Relaxed crystal structures

Rh2O3 (R-3c), no spin, relaxed in PBE:
{"group": "R-3c", "cell": {"a": 5.175, "c": 14.023}, "sites": [["Rh", "12c", 0, 0, 0.3492], ["O", "18e", 0.2997, 0, 0.25]]}

La3IO8 (R-3m), relaxed in PBE:
{"group": "R-3m", "cell": {"a": 7.767, "c": 10.562}, "sites": [["La", "9d", 0.5, 0, 0.5], ["I", "3b", 0, 0, 0.5], ["O", "6c", 0, 0, 0.1468], ["O", "18h", 0.1212, 0.8788, 0.5982]]}
